Relaxed structures from a DFT study of gaseous MoCp(allyl); name: (allyl)(cyclopentadienyl)molybdenum

They can include metastable forms and fragments. An ion may have rearranged or come apart. Learned potentials proposed many of the starting structures.

The neutral form of MoCp(allyl) (8 C, 10 H and 1 Mo atoms, triplet), relaxed in ωB97X-D3(BJ):
19
pbc="F F F"
Mo 0.12 -0.148 0.541
C 0.572 1.133 -1.299
C -0.776 1.396 -0.892
C -0.737 2.036 0.376
C 0.63 2.137 0.764
C 1.442 1.614 -0.282
H 0.878 0.672 -2.237
H -1.673 1.17 -1.468
H -1.596 2.375 0.953
H 0.995 2.571 1.696
H 2.53 1.574 -0.293
C 0.888 -2.071 -0.211
C -0.203 -2.21 0.716
C -1.494 -1.643 0.431
H 0.707 -2.19 -1.287
H 1.866 -2.447 0.111
H 0.013 -2.545 1.744
H -2.252 -1.707 1.22
H -1.91 -1.719 -0.582

The cation of MoCp(allyl) (8 C, 10 H and 1 Mo atoms, charge +1, quartet), relaxed in ωB97X-D3(BJ):
19
pbc="F F F"
Mo 0.166 -0.358 -0.199
C 0.199 1.521 1.053
C 0.47 0.436 1.951
C 1.694 -0.15 1.554
C 2.202 0.591 0.433
C 1.299 1.642 0.147
H -0.672 2.177 1.092
H -0.167 0.112 2.775
H 2.178 -1.009 2.022
H 3.137 0.388 -0.092
H 1.402 2.389 -0.641
C -0.928 -0.326 -2.156
C -1.911 -0.683 -1.214
C -1.632 -1.694 -0.274
H -0.296 -1.133 -2.575
H -1.06 0.542 -2.807
H -2.727 0.02 -1.008
H -1.036 -2.563 -0.613
H -2.317 -1.9 0.552

The anion of MoCp(allyl) (8 C, 10 H and 1 Mo atoms, charge -1, doublet), relaxed in ωB97X-D3(BJ):
19
pbc="F F F"
Mo 0.096 -0.37 -0.366
C -0.156 -0.668 1.836
C 0.932 -1.528 1.499
C 1.992 -0.731 0.973
C 1.577 0.634 0.976
C 0.22 0.695 1.495
H -1.093 -0.979 2.298
H 0.955 -2.613 1.61
H 2.951 -1.113 0.618
H 2.186 1.484 0.668
H -0.332 1.601 1.754
C -2.034 -0.205 -0.94
C -1.098 0.143 -1.994
C -0.132 1.222 -1.886
H -2.571 0.587 -0.395
H -2.662 -1.087 -1.138
H -0.956 -0.588 -2.812
H 0.556 1.327 -2.737
H -0.432 2.191 -1.458
